Relaxed structures: Fm-3m TiN(100) on P4/mmm CoPt(001)

4 cells of TiN(100) on 5 of CoPt(001), with [01-1] along [120]; the film is strained by −0.2% and −0.2% in the plane and +0.3% along its normal. The learned potential PET-MAD placed the film on the substrate, for up to three pairs of terminations. DFT then relaxed up to 6 Å on each side of the interface, with the rest of the substrate held and the rest of the film rigid, and the same atoms of each slab alone.

The interface (20 Co, 24 N, 20 Pt and 24 Ti atoms), relaxed in r2SCAN+rVV10:
88
Lattice="2.6719 5.3438 0 -5.3438 2.6719 0 0 0 40.32" pbc="T T F"
Pt -1.336 1.336 7.37
Pt -4.008 4.008 7.37
Pt -1.336 4.008 7.37
Pt 1.336 4.008 7.37
Pt -1.336 6.68 7.37
Co 0 0 9.225
Co -2.672 2.672 9.225
Co 0 2.672 9.225
Co -2.672 5.344 9.225
Co 0 5.344 9.225
Pt -1.336 1.336 11.081
Pt -4.008 4.008 11.081
Pt -1.336 4.008 11.081
Pt 1.336 4.008 11.081
Pt -1.336 6.68 11.081
Co 0 0 12.937
Co -2.672 2.672 12.937
Co 0 2.672 12.937
Co -2.672 5.344 12.937
Co 0 5.344 12.937
Pt -1.336 1.336 14.792
Pt -4.008 4.008 14.792
Pt -1.336 4.008 14.792
Pt 1.336 4.008 14.792
Pt -1.336 6.68 14.792
Co -0.092 0.046 16.637
Co -2.578 2.63 16.636
Co -0.042 2.58 16.637
Co -2.673 5.344 16.645
Co 0.046 5.437 16.636
Pt -4.013 3.973 18.384
Pt -1.298 4.003 18.379
Pt 1.302 4.018 18.384
Pt -1.326 6.717 18.379
Pt -1.333 1.339 18.761
Co -2.666 5.349 20.014
Co 0.407 2.037 20.576
Co -2.019 3.082 20.577
Co 2.035 4.95 20.575
Co -0.397 5.999 20.577
Ti -2.663 5.356 22.35
Ti -1.327 1.347 22.419
Ti -3.999 2.684 22.377
Ti 0.008 4.019 22.377
N 0.675 2.023 22.467
N -2.003 3.35 22.467
N 2.021 4.689 22.467
N -0.658 6.015 22.468
N -1.327 1.348 24.509
Ti 0.682 2.019 24.533
N -3.999 2.684 24.481
Ti -1.998 3.357 24.533
N 0.009 4.02 24.481
Ti 2.015 4.682 24.534
N -2.663 5.356 24.5
Ti -0.665 6.021 24.533
Ti -1.327 1.348 26.631
N 0.676 2.016 26.643
Ti -3.999 2.684 26.628
N -1.995 3.351 26.643
Ti 0.009 4.02 26.628
N 2.013 4.689 26.643
Ti -2.663 5.356 26.635
N -0.658 6.024 26.643
N -1.325 1.347 28.738
N -3.997 2.683 28.738
N 0.011 4.019 28.738
N -2.661 5.355 28.738
Ti 0.676 2.017 28.768
Ti -1.995 3.353 28.768
Ti 2.013 4.689 28.768
Ti -0.659 6.025 28.768
Ti -1.327 1.347 30.849
Ti -3.999 2.683 30.849
Ti 0.009 4.019 30.849
Ti -2.663 5.355 30.849
N 0.679 2.015 30.869
N -1.993 3.351 30.869
N 2.014 4.687 30.869
N -0.657 6.023 30.869
Ti 0.678 2.015 32.853
Ti -1.994 3.351 32.853
Ti 2.014 4.687 32.853
Ti -0.658 6.023 32.853
N -1.325 1.349 33.036
N -3.997 2.685 33.036
N 0.011 4.021 33.036
N -2.661 5.356 33.036

The strained slab of Fm-3m TiN(100) alone (24 N and 24 Ti atoms), relaxed in r2SCAN+rVV10:
48
Lattice="2.6719 5.3438 0 -5.3438 2.6719 0 0 0 24" pbc="T T F"
N 0.676 2.027 6.676
N -1.996 3.363 6.676
N 2.011 4.699 6.676
N -0.66 6.035 6.676
Ti -1.328 1.359 6.847
Ti -4 2.695 6.847
Ti 0.007 4.031 6.847
Ti -2.664 5.367 6.847
N -1.328 1.359 8.822
N -4 2.695 8.822
N 0.008 4.031 8.822
N -2.664 5.367 8.822
Ti 0.676 2.027 8.859
Ti -1.996 3.363 8.859
Ti 2.012 4.699 8.859
Ti -0.66 6.035 8.859
Ti -1.327 1.359 10.914
Ti -3.999 2.695 10.914
Ti 0.008 4.031 10.914
Ti -2.663 5.367 10.914
N 0.677 2.027 10.971
N -1.996 3.363 10.971
N 2.012 4.699 10.971
N -0.659 6.035 10.971
N -1.327 1.358 13.045
N -3.999 2.694 13.045
N 0.009 4.03 13.045
N -2.663 5.366 13.045
Ti 0.675 2.028 13.075
Ti -1.997 3.364 13.075
Ti 2.011 4.7 13.075
Ti -0.661 6.036 13.075
Ti -1.328 1.358 15.157
N 0.677 2.026 15.177
Ti -4 2.694 15.157
N -1.994 3.362 15.177
Ti 0.008 4.03 15.157
N 2.013 4.698 15.177
Ti -2.664 5.366 15.157
N -0.659 6.034 15.177
Ti 0.677 2.026 17.16
Ti -1.995 3.362 17.16
Ti 2.013 4.698 17.16
Ti -0.659 6.034 17.16
N -1.326 1.36 17.344
N -3.998 2.696 17.344
N 0.01 4.032 17.344
N -2.662 5.368 17.344

The interface (20 Co, 24 N, 20 Pt and 24 Ti atoms), relaxed in r2SCAN+rVV10:
88
Lattice="2.6719 5.3438 0 -5.3438 2.6719 0 0 0 40.32" pbc="T T F"
Co 0 0 7.107
Co -2.672 2.672 7.107
Co 0 2.672 7.107
Co -2.672 5.344 7.107
Co 0 5.344 7.107
Pt -1.336 1.336 8.963
Pt -4.008 4.008 8.963
Pt -1.336 4.008 8.963
Pt 1.336 4.008 8.963
Pt -1.336 6.68 8.963
Co 0 0 10.818
Co -2.672 2.672 10.818
Co 0 2.672 10.818
Co -2.672 5.344 10.818
Co 0 5.344 10.818
Pt -1.336 1.336 12.674
Pt -4.008 4.008 12.674
Pt -1.336 4.008 12.674
Pt 1.336 4.008 12.674
Pt -1.336 6.68 12.674
Co 0 0 14.53
Co -2.672 2.672 14.53
Co 0 2.672 14.53
Co -2.672 5.344 14.53
Co 0 5.344 14.53
Pt -1.334 1.337 16.392
Pt -3.995 4.013 16.351
Pt -1.326 3.999 16.41
Pt 1.333 4.016 16.411
Pt -1.345 6.673 16.359
Co -2.679 5.324 18.249
Co -2.77 2.642 18.275
Co 0.082 2.563 18.274
Co -5.242 2.72 18.275
Co -0.053 5.445 18.267
Pt -1.319 3.992 19.942
Pt 1.342 4.023 19.946
Pt -1.33 1.336 20.049
Pt -1.342 6.661 20.198
Pt -3.982 4.021 20.253
Ti -0.089 0.617 22.471
Ti -2.679 2.008 22.479
Ti 1.248 3.305 22.498
Ti -1.353 4.683 22.502
N -3.391 3.99 22.553
N -2.055 6.658 22.567
N -0.708 2.664 22.651
N 0.606 5.315 22.657
N -0.047 0.646 24.611
N -2.723 1.988 24.611
N 1.289 3.318 24.625
N -1.388 4.659 24.625
Ti -0.722 2.654 24.681
Ti -3.398 3.99 24.668
Ti 0.623 5.323 24.682
Ti -2.045 6.66 24.671
Ti -0.049 0.644 26.764
Ti -2.718 1.988 26.762
N -0.715 2.652 26.809
Ti 1.288 3.316 26.763
N -3.387 3.988 26.791
Ti -1.386 4.661 26.762
N 0.619 5.325 26.81
N -2.054 6.661 26.794
N -0.047 0.647 28.888
N -2.719 1.983 28.888
Ti -0.717 2.653 28.919
N 1.289 3.319 28.888
Ti -3.389 3.989 28.919
N -1.383 4.655 28.888
Ti 0.619 5.325 28.919
Ti -2.053 6.661 28.919
Ti -0.049 0.647 31
Ti -2.721 1.983 31
N -0.715 2.651 31.02
Ti 1.287 3.319 31
N -3.387 3.987 31.02
Ti -1.385 4.655 31
N 0.621 5.322 31.02
N -2.051 6.658 31.02
Ti -0.715 2.651 33.003
Ti -3.387 3.987 33.003
Ti 0.621 5.323 33.003
Ti -2.051 6.659 33.003
N -0.047 0.649 33.187
N -2.718 1.985 33.187
N 1.289 3.321 33.187
N -1.382 4.656 33.187
